Relaxed structures from a DFT study of one He atom on free-standing pristine monolayer InSe

They can include metastable forms, forms that only their symmetry keeps from distorting, and reference structures, such as a clean host or a free molecule. Many lattices were held, and may come from another functional. Learned potentials proposed many of the starting structures, and made any amorphous part.

A sheet (1 He, 32 In and 32 Se atoms), relaxed in r2SCAN+rVV10:
65
Lattice="16.0413 0 0 -8.0206 13.8922 0 0 0 19" pbc="T T F"
Se 2.008 1.158 5.226
Se 6.018 1.158 5.226
Se 10.028 1.157 5.224
Se 14.04 1.157 5.226
Se 0.003 4.631 5.225
Se 4.013 4.631 5.225
Se 8.024 4.631 5.224
Se 12.034 4.632 5.223
Se -2.002 8.105 5.225
Se 2.008 8.104 5.225
Se 6.017 8.104 5.225
Se 10.029 8.105 5.224
Se -4.008 11.578 5.226
Se 0.003 11.577 5.226
Se 4.013 11.577 5.227
Se 8.023 11.578 5.226
In 0.003 2.316 6.517
In 4.013 2.316 6.516
In 8.024 2.316 6.516
In 12.033 2.316 6.514
In -2.002 5.789 6.516
In 2.008 5.789 6.516
In 6.018 5.789 6.516
In 10.029 5.789 6.515
In -4.008 9.262 6.516
In 0.003 9.262 6.517
In 4.013 9.262 6.517
In 8.023 9.262 6.515
In -6.012 12.735 6.518
In -2.002 12.735 6.517
In 2.008 12.735 6.517
In 6.018 12.735 6.518
In 0.003 2.316 9.298
In 4.013 2.316 9.297
In 8.024 2.316 9.297
In 12.033 2.317 9.294
In -2.002 5.789 9.296
In 2.008 5.789 9.297
In 6.019 5.789 9.296
In 10.029 5.789 9.296
In -4.007 9.262 9.297
In 0.004 9.262 9.298
In 4.013 9.262 9.298
In 8.024 9.261 9.295
In -6.012 12.735 9.299
In -2.002 12.735 9.298
In 2.008 12.735 9.298
In 6.019 12.735 9.3
Se 2.008 1.159 10.59
Se 6.019 1.159 10.588
Se 10.029 1.159 10.588
Se 14.038 1.16 10.587
Se 0.003 4.632 10.588
Se 4.013 4.631 10.588
Se 8.024 4.632 10.587
Se 12.034 4.631 10.587
Se -2.002 8.104 10.588
Se 2.008 8.104 10.589
Se 6.019 8.104 10.588
Se 10.029 8.104 10.588
Se -4.007 11.577 10.589
Se 0.003 11.577 10.589
Se 4.013 11.577 10.59
Se 8.024 11.576 10.589
He 6.272 12.956 13.777

A sheet (1 He, 32 In and 32 Se atoms), relaxed in r2SCAN+rVV10:
65
Lattice="16.0413 0 0 -8.0206 13.8922 0 0 0 19" pbc="T T F"
Se 2.003 1.156 5.272
Se 6.014 1.156 5.266
Se 10.027 1.156 5.266
Se 14.037 1.156 5.272
Se 0 4.628 5.269
Se 4.008 4.629 5.265
Se 8.021 4.63 5.263
Se 12.032 4.63 5.266
Se -2.005 8.103 5.267
Se 2.005 8.104 5.268
Se 6.015 8.104 5.267
Se 10.026 8.104 5.265
Se -4.012 11.577 5.269
Se 0 11.577 5.268
Se 4.012 11.578 5.27
Se 8.02 11.578 5.272
In -0.001 2.315 6.565
In 4.01 2.315 6.558
In 8.02 2.315 6.554
In 12.03 2.315 6.559
In -2.005 5.788 6.559
In 2.005 5.788 6.559
In 6.015 5.787 6.554
In 10.025 5.788 6.555
In -4.011 9.261 6.559
In 0 9.261 6.559
In 4.01 9.261 6.559
In 8.021 9.26 6.558
In -6.016 12.733 6.565
In -2.006 12.734 6.559
In 2.005 12.734 6.56
In 6.015 12.734 6.566
In 0 2.315 9.346
In 4.012 2.316 9.339
In 8.021 2.315 9.335
In 12.031 2.316 9.34
In -2.005 5.788 9.34
In 2.006 5.788 9.34
In 6.015 5.788 9.335
In 10.026 5.788 9.336
In -4.01 9.261 9.34
In 0 9.262 9.34
In 4.01 9.262 9.34
In 8.021 9.261 9.34
In -6.016 12.734 9.346
In -2.005 12.735 9.34
In 2.006 12.735 9.341
In 6.016 12.734 9.347
Se 2.008 1.159 10.634
Se 6.017 1.159 10.63
Se 10.025 1.159 10.63
Se 14.035 1.159 10.636
Se 0 4.633 10.633
Se 4.011 4.631 10.63
Se 8.021 4.631 10.627
Se 12.03 4.631 10.631
Se -2.005 8.104 10.631
Se 2.005 8.104 10.631
Se 6.016 8.102 10.63
Se 10.026 8.103 10.63
Se -4.008 11.576 10.633
Se 0 11.577 10.631
Se 4.009 11.576 10.635
Se 8.021 11.575 10.636
He -7.996 13.875 13.737

A sheet (1 He, 32 In and 32 Se atoms), relaxed in r2SCAN+rVV10:
65
Lattice="16.0413 0 0 -8.0206 13.8922 0 0 0 19" pbc="T T F"
Se 0 4.686 6.747
Se -3.962 11.549 6.749
Se 6.017 1.15 6.816
Se 10.024 1.151 6.816
Se 4.005 4.635 6.816
Se 8.02 4.631 6.826
Se 12.036 4.635 6.815
Se -2.005 8.104 6.827
Se 2.005 8.104 6.827
Se 6.009 8.106 6.816
Se 10.032 8.107 6.816
Se 3.964 11.55 6.75
Se 0 11.576 6.828
Se 1.993 1.151 6.883
Se 14.048 1.15 6.883
Se 8.02 11.591 6.885
In 4.023 2.323 8.112
In 8.021 2.308 8.109
In 12.018 2.323 8.112
In 0 2.424 8.102
In -1.996 5.787 8.107
In 1.995 5.786 8.107
In 6.01 5.792 8.109
In 10.031 5.792 8.109
In 8.02 9.247 8.114
In -4.007 9.271 8.108
In 0 9.261 8.117
In 4.007 9.271 8.108
In -5.921 12.68 8.103
In -2.011 12.727 8.108
In 2.012 12.727 8.108
In 5.922 12.681 8.105
He 0.001 0 9.491
In 4.024 2.323 10.885
In 8.021 2.309 10.89
In 12.018 2.323 10.885
In 0 2.424 10.886
In -1.995 5.787 10.896
In 1.996 5.787 10.896
In 6.01 5.792 10.891
In 10.032 5.792 10.89
In 8.021 9.246 10.887
In -4.006 9.27 10.897
In 0.001 9.261 10.895
In 4.007 9.27 10.898
In -5.922 12.68 10.887
In -2.01 12.726 10.898
In 2.012 12.727 10.897
In 5.922 12.681 10.889
Se 1.991 1.15 12.108
Se 14.05 1.151 12.11
Se 8.021 11.593 12.11
Se 6.017 1.153 12.185
Se 10.025 1.153 12.185
Se 4.006 4.634 12.184
Se 8.021 4.631 12.173
Se 12.035 4.634 12.184
Se -2.006 8.103 12.181
Se 2.006 8.103 12.181
Se 6.01 8.105 12.186
Se 10.031 8.105 12.185
Se 0.001 11.578 12.181
Se 0 4.681 12.25
Se -3.967 11.552 12.252
Se 3.967 11.552 12.253
